Relaxed surfaces of GeCu3 (Pmmn)

Miller indices refer to the conventional cell with roughly a = 5.2 Å, b = 4.2 Å, c = 4.5 Å. A slab's termination, or an adsorbate's site, needn't be the most stable one. Unless it was free, the lattice is the bulk crystal's, which may come from another functional.

A (201) slab (30 Cu and 10 Ge atoms), relaxed in r2SCAN+rVV10:
40
Lattice="4.1578 0 0 0 10.414 0 0 0 23.9575" pbc="T T F"
Ge 1.039 0.684 7.112
Cu 1.039 5.868 7.246
Cu 1.039 3.211 7.277
Cu 1.039 8.488 7.277
Ge 3.118 7.202 7.597
Cu 3.118 1.926 7.838
Cu 3.118 4.549 7.809
Cu 3.118 9.781 7.782
Ge 1.039 4.532 9.341
Cu 1.039 7.161 9.421
Cu 1.039 9.795 9.389
Cu 1.039 1.927 9.496
Cu 3.118 5.881 10.035
Cu 3.118 8.415 10.019
Ge 3.118 0.655 10.075
Cu 3.118 3.278 10.069
Cu 1.039 3.273 11.649
Ge 1.039 8.407 11.597
Cu 1.039 0.636 11.715
Cu 1.039 5.849 11.657
Cu 3.118 1.947 12.242
Cu 3.118 7.148 12.3
Cu 3.118 9.724 12.308
Ge 3.118 4.59 12.361
Ge 1.039 1.928 13.882
Cu 1.039 4.582 13.939
Cu 1.039 7.116 13.923
Cu 1.039 9.719 13.889
Cu 3.118 0.656 14.462
Cu 3.118 5.837 14.537
Cu 3.118 3.202 14.568
Ge 3.118 8.465 14.616
Cu 1.039 0.657 16.12
Cu 1.039 8.448 16.148
Cu 1.039 3.216 16.176
Ge 1.039 5.795 16.361
Cu 3.118 4.509 16.681
Cu 3.118 7.129 16.711
Cu 3.118 9.786 16.68
Ge 3.118 1.899 16.846

A (211) slab (36 Cu and 12 Ge atoms), relaxed in r2SCAN+rVV10:
48
Lattice="6.1322 0 0 -0.4941 8.0339 0 0 0 24.4084" pbc="T T F"
Ge 5.749 3.858 7.051
Cu 4.139 5.951 7.141
Cu 1.248 1.942 7.2
Ge -0.081 7.566 7.234
Cu 2.393 7.874 7.224
Cu 1.534 5.524 7.396
Cu 4.93 1.511 7.474
Cu 3.284 3.576 7.462
Ge 2.969 1.584 8.991
Cu 1.248 3.649 9.056
Cu 5.744 5.602 9.082
Cu 4.12 7.611 9.059
Cu 0.434 1.18 9.438
Cu 4.939 3.227 9.445
Ge 3.197 5.254 9.362
Cu 1.545 7.224 9.475
Cu 4.546 1.269 11.005
Cu 2.922 3.269 10.98
Cu 1.253 5.261 11.066
Ge -0.39 7.257 11.06
Cu 2.081 0.873 11.407
Ge 0.396 2.89 11.379
Cu 4.895 4.905 11.445
Cu 3.229 6.898 11.381
Cu 0.084 0.927 13.027
Cu 4.55 2.92 12.963
Ge 2.918 4.935 13.029
Cu 1.233 6.952 13.002
Ge 3.703 0.568 13.349
Cu 2.06 2.565 13.342
Cu 0.391 4.557 13.428
Cu 4.899 6.556 13.404
Cu 1.768 0.601 14.934
Ge 0.116 2.572 15.046
Cu 4.507 4.599 14.964
Cu 2.88 6.646 14.971
Cu 5.326 0.215 15.349
Cu 3.701 2.224 15.327
Cu 2.065 4.177 15.353
Ge 0.344 6.241 15.418
Cu 0.029 4.25 16.947
Cu 4.515 6.315 16.934
Cu 1.779 2.302 17.012
Ge 3.394 0.26 17.174
Cu 2.065 5.884 17.208
Cu 0.426 7.986 17.185
Cu 5.306 1.874 17.268
Ge 3.696 3.968 17.357

A (001) slab (18 Cu and 6 Ge atoms), relaxed in r2SCAN+rVV10:
24
Lattice="4.1578 0 0 0 5.2138 0 0 0 26.1751" pbc="T T F"
Ge 3.118 1.303 7.133
Cu 3.118 3.91 7.217
Cu 1.039 0.023 7.81
Cu 1.039 2.583 7.81
Cu 3.118 0.013 9.361
Cu 3.118 2.594 9.361
Ge 1.039 3.91 10.017
Cu 1.039 1.303 10.067
Cu 3.118 3.91 11.595
Ge 3.118 1.303 11.669
Cu 1.039 0.006 12.322
Cu 1.039 2.601 12.322
Cu 3.118 2.613 13.853
Cu 3.118 5.207 13.853
Ge 1.039 3.91 14.506
Cu 1.039 1.303 14.58
Cu 3.118 3.91 16.108
Ge 3.118 1.303 16.158
Cu 1.039 2.62 16.814
Cu 1.039 5.2 16.814
Cu 3.118 2.63 18.365
Cu 3.118 5.19 18.365
Cu 1.039 1.303 18.958
Ge 1.039 3.91 19.042

A (010) slab (18 Cu and 6 Ge atoms), relaxed in r2SCAN+rVV10:
24
Lattice="4.5074 0 0 0 5.2138 0 0 0 24.5344" pbc="T T F"
Ge 1.483 1.303 6.934
Cu 3.757 0.018 7.061
Cu 3.757 2.589 7.061
Cu 1.484 3.91 7.058
Cu 0.746 0.03 9.141
Cu 0.746 2.577 9.141
Ge 3.043 3.91 9.091
Cu 2.967 1.303 9.15
Cu 3.766 2.613 11.212
Cu 1.499 3.91 11.209
Cu 3.766 5.207 11.212
Ge 1.471 1.303 11.256
Cu 0.742 0.007 13.322
Cu 3.009 1.303 13.326
Cu 0.742 2.6 13.322
Ge 3.036 3.91 13.279
Ge 1.465 1.303 15.444
Cu 3.762 2.637 15.393
Cu 1.54 3.91 15.384
Cu 3.762 5.183 15.393
Cu 3.023 1.303 17.476
Cu 0.75 2.625 17.474
Cu 0.75 5.196 17.474
Ge 3.024 3.91 17.6

A (012) slab (36 Cu and 12 Ge atoms), relaxed in r2SCAN+rVV10:
48
Lattice="5.2138 0 0 0 9.4586 0 0 0 24.4449" pbc="T T F"
Ge 1.303 0.231 7.018
Cu 3.91 0.113 7.135
Cu 2.624 4.916 7.252
Cu 5.196 4.916 7.252
Ge 3.91 7.025 7.352
Cu 1.303 7.12 7.435
Cu 2.63 2.302 7.481
Cu 5.191 2.302 7.481
Ge 1.303 3.812 9.01
Cu 3.91 3.808 9.094
Cu 2.608 8.55 9.062
Cu 5.213 8.55 9.062
Cu 1.303 1.245 9.447
Ge 3.91 1.247 9.473
Cu 2.617 6.046 9.464
Cu 5.204 6.046 9.464
Ge 1.303 7.533 11.024
Cu 3.91 7.544 11.048
Cu 2.608 2.766 11.064
Cu 5.213 2.766 11.064
Cu 0.01 0.224 11.422
Cu 2.597 0.224 11.422
Ge 3.91 4.922 11.441
Cu 1.303 4.96 11.4
Ge 1.303 1.748 13.004
Cu 3.91 1.71 13.045
Cu 2.617 6.446 13.023
Cu 5.204 6.446 13.023
Cu 0.001 3.904 13.38
Cu 2.606 3.904 13.38
Cu 1.303 8.584 13.397
Ge 3.91 8.596 13.42
Cu 0.01 0.624 14.981
Cu 2.597 0.624 14.981
Ge 1.303 5.423 14.972
Cu 3.91 5.425 14.998
Cu 1.303 2.862 15.351
Ge 3.91 2.858 15.434
Cu 0.001 7.578 15.383
Cu 2.606 7.578 15.383
Cu 0.023 4.368 16.964
Cu 2.584 4.368 16.964
Cu 3.91 9.009 17.01
Ge 1.303 9.104 17.093
Cu 0.018 1.754 17.193
Cu 2.589 1.754 17.193
Cu 1.303 6.557 17.309
Ge 3.91 6.439 17.427

A (031) slab (48 Cu and 16 Ge atoms), relaxed in r2SCAN+rVV10:
64
Lattice="5.2138 0 0 0 14.147 0 0 0 25.8346" pbc="T T F"
Cu 0.022 10.511 7.31
Cu 2.585 10.511 7.31
Ge 1.303 8.428 7.635
Cu 3.91 8.474 7.84
Cu 0.015 6.417 8.449
Cu 2.592 6.417 8.449
Ge 3.91 12.071 8.653
Cu 1.303 12.073 8.82
Ge 1.303 4.322 8.979
Cu 3.91 4.376 9.093
Cu 2.61 9.892 9.632
Cu 5.21 9.892 9.632
Cu 2.613 2.267 9.677
Cu 5.207 2.267 9.677
Cu 3.91 0.102 10.143
Ge 1.303 0.188 10.152
Ge 3.91 7.686 10.218
Cu 1.303 7.818 10.22
Cu 0.03 5.662 10.923
Cu 2.577 5.662 10.923
Cu 2.644 12.097 10.924
Cu 5.177 12.097 10.924
Ge 3.91 3.513 11.501
Cu 1.303 3.568 11.528
Ge 1.303 9.995 11.731
Cu 3.91 9.914 11.76
Cu 0.011 1.421 12.089
Cu 2.596 1.421 12.089
Cu 2.61 7.705 12.419
Cu 5.211 7.705 12.419
Cu 1.303 13.445 12.646
Ge 3.91 13.425 12.678
Ge 1.303 5.609 13.156
Cu 3.91 5.59 13.188
Cu 0.003 11.33 13.416
Cu 2.604 11.33 13.416
Cu 2.618 3.467 13.745
Cu 5.203 3.467 13.745
Ge 3.91 9.04 14.104
Cu 1.303 9.121 14.075
Cu 3.91 1.32 14.306
Ge 1.303 1.375 14.334
Cu 0.037 6.938 14.911
Cu 2.57 6.938 14.911
Cu 2.637 13.373 14.912
Cu 5.184 13.373 14.912
Cu 3.91 11.216 15.615
Ge 1.303 11.349 15.616
Ge 3.91 4.699 15.683
Cu 1.303 4.786 15.692
Cu 0.006 2.621 16.158
Cu 2.601 2.621 16.158
Cu 0.003 9.143 16.203
Cu 2.604 9.143 16.203
Cu 1.303 0.512 16.742
Ge 3.91 0.566 16.856
Cu 3.91 6.962 17.014
Ge 1.303 6.964 17.182
Cu 2.621 12.617 17.386
Cu 5.199 12.617 17.386
Cu 1.303 10.561 17.994
Ge 3.91 10.607 18.199
Cu 2.629 8.524 18.524
Cu 5.191 8.524 18.524

A (013) slab (48 Cu and 16 Ge atoms), relaxed in r2SCAN+rVV10:
64
Lattice="5.2138 0 0 0 13.2627 0 0 0 24.7522" pbc="T T F"
Cu 1.303 1.828 7.235
Ge 3.91 1.828 7.157
Cu 2.644 12.945 7.258
Cu 5.176 12.945 7.258
Ge 1.303 8.318 7.687
Cu 3.91 8.216 7.83
Cu 2.629 10.42 7.856
Cu 5.192 10.42 7.856
Cu 2.618 3.619 8.43
Cu 5.203 3.619 8.43
Ge 3.91 5.752 8.41
Cu 1.303 5.852 8.444
Ge 1.303 12.136 9.145
Cu 3.91 12.157 9.241
Cu 2.617 1.166 9.303
Cu 5.204 1.166 9.303
Cu 0.002 7.487 9.888
Cu 2.605 7.487 9.888
Cu 1.303 9.658 9.961
Ge 3.91 9.67 9.979
Ge 1.303 2.896 10.57
Cu 3.91 2.897 10.592
Cu 2.614 5.056 10.568
Cu 5.207 5.056 10.568
Cu 1.303 0.378 11.347
Cu 0.001 11.417 11.31
Cu 2.606 11.417 11.31
Ge 3.91 0.342 11.401
Cu 3.91 6.735 12.006
Ge 1.303 6.755 11.955
Cu 0.007 8.936 12.055
Cu 2.6 8.936 12.055
Cu 2.614 2.109 12.697
Cu 5.207 2.109 12.697
Cu 1.303 4.31 12.746
Ge 3.91 4.291 12.797
Ge 1.303 10.703 13.351
Cu 3.91 10.668 13.406
Cu 2.608 12.891 13.442
Cu 5.212 12.891 13.442
Cu 0.007 5.989 14.184
Cu 2.6 5.989 14.184
Cu 1.303 8.148 14.161
Ge 3.91 8.149 14.182
Ge 1.303 1.376 14.773
Cu 3.91 1.387 14.791
Cu 2.609 3.558 14.864
Cu 5.212 3.558 14.864
Cu 0.01 9.88 15.449
Cu 2.597 9.88 15.449
Cu 1.303 12.151 15.511
Ge 3.91 12.172 15.607
Cu 3.91 5.194 16.308
Ge 1.303 5.294 16.343
Cu 0.011 7.427 16.322
Cu 2.596 7.427 16.322
Cu 0.022 0.625 16.896
Cu 2.585 0.625 16.896
Cu 1.303 2.83 16.922
Ge 3.91 2.727 17.066
Cu 3.91 9.217 17.518
Cu 0.037 11.363 17.494
Cu 2.57 11.363 17.494
Ge 1.303 9.217 17.595

A (110) slab (24 Cu and 8 Ge atoms), relaxed in r2SCAN+rVV10:
32
Lattice="4.5074 0 0 0 6.6686 0 0 0 27.1428" pbc="T T F"
Ge 3.956 1.433 7.585
Cu 1.783 2.638 7.577
Cu 1.722 0.319 8.028
Cu 4.03 3.778 8.254
Ge 1.755 4.703 8.682
Cu 3.954 6.149 9.087
Cu 0.613 2.031 9.69
Cu 2.853 3.096 10.343
Cu 1.561 6.505 10.429
Cu 0.582 4.24 10.902
Cu 3.719 0.815 11.227
Ge 3.036 5.18 11.924
Ge 1.47 1.849 11.997
Cu 3.808 2.902 12.729
Cu 0.744 6.197 12.776
Cu 1.519 3.898 13.479
Cu 2.989 0.554 13.664
Cu 0.7 1.55 14.414
Cu 3.763 4.924 14.367
Ge 3.038 2.603 15.145
Ge 1.471 5.941 15.218
Cu 0.789 3.637 15.916
Cu 3.926 0.212 16.241
Cu 2.946 4.615 16.713
Cu 1.655 1.356 16.799
Cu 3.894 2.421 17.453
Cu 0.554 4.972 18.056
Ge 2.753 6.417 18.46
Cu 0.478 0.674 18.889
Cu 2.786 4.133 19.115
Cu 2.724 1.814 19.565
Ge 0.551 3.019 19.558

A (103) slab (48 Cu and 16 Ge atoms), relaxed in r2SCAN+rVV10:
64
Lattice="4.1578 0 0 0 16.2778 0 0 0 25.7091" pbc="T T F"
Cu 3.118 0.215 7.317
Cu 1.039 1.539 7.624
Ge 3.118 7.08 7.65
Cu 1.039 8.361 7.949
Cu 3.118 14.018 7.947
Ge 1.039 15.346 7.871
Cu 3.118 4.68 8.346
Cu 1.039 6.014 8.596
Ge 3.118 2.243 8.711
Cu 3.118 11.575 8.654
Cu 1.039 12.958 8.802
Cu 3.118 9.035 9.202
Cu 1.039 3.522 9.294
Ge 1.039 10.468 9.365
Cu 3.118 15.892 9.697
Cu 1.039 1.007 10.01
Cu 3.118 6.505 10.108
Cu 1.039 7.949 10.382
Ge 3.118 13.38 10.392
Cu 1.039 14.807 10.627
Cu 3.118 3.963 10.77
Ge 1.039 5.377 11.055
Cu 3.118 10.821 11.076
Cu 3.118 1.513 11.318
Cu 1.039 12.294 11.351
Cu 1.039 2.885 11.812
Ge 3.118 8.393 11.873
Cu 1.039 9.805 12.087
Cu 3.118 15.27 12.122
Ge 1.039 0.406 12.421
Cu 3.118 5.849 12.564
Cu 3.118 12.721 12.838
Cu 1.039 7.302 12.871
Cu 1.039 14.173 13.146
Ge 3.118 3.339 13.288
Cu 1.039 4.752 13.587
Cu 3.118 10.217 13.623
Ge 1.039 11.629 13.836
Cu 3.118 0.859 13.897
Cu 1.039 2.231 14.391
Cu 3.118 7.728 14.358
Cu 1.039 9.201 14.633
Ge 3.118 14.646 14.654
Cu 1.039 16.059 14.939
Cu 3.118 5.215 15.082
Ge 1.039 6.642 15.317
Cu 3.118 12.073 15.327
Cu 1.039 13.517 15.601
Cu 3.118 2.737 15.699
Cu 1.039 4.13 16.012
Ge 3.118 9.554 16.344
Cu 3.118 0.223 16.415
Cu 1.039 10.988 16.507
Cu 3.118 7.064 16.907
Ge 1.039 1.502 16.998
Cu 1.039 8.447 17.055
Cu 3.118 14.008 17.113
Cu 1.039 15.342 17.363
Ge 3.118 4.676 17.838
Cu 1.039 6.004 17.762
Cu 3.118 11.661 17.76
Cu 3.118 2.205 18.085
Ge 1.039 12.942 18.059
Cu 1.039 3.53 18.392

A (111) slab (24 Cu and 8 Ge atoms), relaxed in r2SCAN+rVV10:
32
Lattice="6.1322 0 0 2.8191 6.0435 0 0 0 24.2397" pbc="T T F"
Ge 2.937 2.677 7.33
Cu 4.823 4.156 7.295
Cu 6.63 2.456 7.87
Cu 4.604 0.936 8.047
Cu 2.113 0.557 8.34
Cu 2.912 4.99 8.593
Ge 6.588 4.748 8.831
Cu 4.597 3.034 9.393
Cu 2.133 2.822 9.767
Ge 6.329 1.103 9.936
Cu 3.701 0.906 10.398
Cu 4.62 5.296 10.565
Cu 8.207 5.099 11.042
Cu 6.282 3.435 11.183
Ge 3.695 3.215 11.707
Cu 1.743 1.517 11.922
Cu 5.377 1.297 12.318
Ge 6.245 5.642 12.532
Cu 3.657 5.422 13.056
Cu 7.865 3.759 13.197
Cu 5.32 3.562 13.675
Cu 3.419 1.908 13.842
Ge 6.924 1.711 14.303
Cu 7.807 6.036 14.472
Cu 5.342 5.823 14.846
Ge 3.352 4.11 15.409
Cu 7.028 3.867 15.647
Cu 5.007 2.258 15.9
Cu 2.516 1.879 16.192
Cu 0.49 0.358 16.37
Ge 4.184 0.137 16.91
Cu 5.117 4.702 16.944

A (312) slab (48 Cu and 16 Ge atoms), relaxed in r2SCAN+rVV10 with the first 24 atoms held:
64
Lattice="8.0491 0 0 -1.7713 9.2912 0 0 0 24.3781" pbc="T T F"
Cu 5.561 5.679 10.326
Ge 3.241 6.746 10.425
Cu 3.456 4.182 10.66
Cu 1.102 5.22 10.775
Cu 1.357 2.691 10.99
Cu 7.052 3.729 11.105
Ge 7.267 1.165 11.34
Cu 4.947 2.232 11.439
Cu 3.413 8.991 11.632
Ge 2.865 0.766 11.731
Cu 1.309 7.494 11.967
Cu -1.046 8.532 12.082
Cu -0.791 6.003 12.296
Cu 4.904 7.04 12.411
Ge 5.119 4.477 12.647
Cu 2.8 5.544 12.746
Cu 3.037 3.011 12.939
Ge 0.717 4.078 13.038
Cu 0.932 1.515 13.273
Cu 6.627 2.552 13.389
Cu 6.882 0.023 13.603
Cu 4.528 1.061 13.718
Ge 2.971 7.789 13.953
Cu 0.652 8.855 14.052
Cu 5.806 1.662 7.236
Ge 3.73 0.456 7.339
Cu 3.644 2.973 7.433
Ge 7.543 0.038 7.695
Cu 1.561 1.529 7.696
Cu 0.011 8.328 7.837
Cu 3.629 7.984 8.141
Cu 5.917 6.903 8.156
Cu 3.84 5.379 8.4
Ge 1.666 3.881 8.534
Cu 1.567 6.408 8.504
Ge 5.457 3.565 8.867
Cu -0.536 4.945 8.862
Cu -0.392 2.383 8.952
Cu 5.585 0.869 9.474
Cu 3.253 1.886 9.586
Cu 1.747 8.686 9.664
Cu 1.099 0.424 9.86
Ge -0.399 7.131 9.992
Cu 5.325 8.241 10.172
Cu 0.888 6.294 14.206
Ge 6.612 7.403 14.386
Cu 6.885 4.82 14.518
Cu 4.466 5.848 14.715
Cu 4.731 3.357 14.792
Cu 2.399 4.374 14.904
Cu 0.327 2.86 15.426
Cu 0.471 0.298 15.516
Ge 2.527 1.678 15.511
Ge 6.318 1.363 15.844
Cu 4.646 8.126 15.874
Cu 2.372 9.155 15.978
Cu 2.583 6.551 16.237
Cu 0.296 7.631 16.222
Cu 6.202 6.206 16.541
Cu 6.423 3.714 16.682
Ge 0.441 5.206 16.683
Cu 4.34 2.27 16.945
Ge 4.254 4.787 17.039
Cu 2.178 3.581 17.142

A (102) slab (30 Cu and 10 Ge atoms), relaxed in r2SCAN+rVV10:
40
Lattice="4.1578 0 0 0 11.36 0 0 0 24.0679" pbc="T T F"
Ge 3.118 9.018 7.189
Cu 1.039 10.313 7.377
Cu 3.118 2.191 7.76
Cu 1.039 3.568 7.857
Cu 3.118 6.714 8.184
Cu 1.039 8.055 8.27
Ge 1.039 1.196 8.53
Cu 3.118 11.097 8.581
Ge 3.118 4.355 8.889
Cu 1.039 5.683 9.274
Cu 3.118 8.718 9.699
Cu 1.039 10.154 9.862
Cu 3.118 1.757 10.195
Cu 1.039 3.248 10.319
Cu 3.118 6.276 10.682
Ge 1.039 7.708 10.804
Cu 1.039 0.849 11.314
Ge 3.118 10.782 11.277
Cu 3.118 3.893 11.564
Cu 1.039 5.342 11.848
Cu 3.118 8.386 12.22
Cu 1.039 9.835 12.504
Cu 3.118 1.519 12.754
Ge 1.039 2.946 12.791
Ge 3.118 6.02 13.264
Cu 1.039 7.453 13.386
Cu 3.118 10.48 13.749
Cu 1.039 0.611 13.873
Cu 3.118 3.574 14.206
Cu 1.039 5.01 14.369
Cu 3.118 8.045 14.794
Ge 1.039 9.373 15.179
Ge 3.118 1.172 15.538
Cu 1.039 2.631 15.487
Cu 3.118 5.673 15.798
Cu 1.039 7.014 15.884
Cu 3.118 10.16 16.211
Cu 1.039 0.177 16.307
Cu 3.118 3.415 16.691
Ge 1.039 4.71 16.879
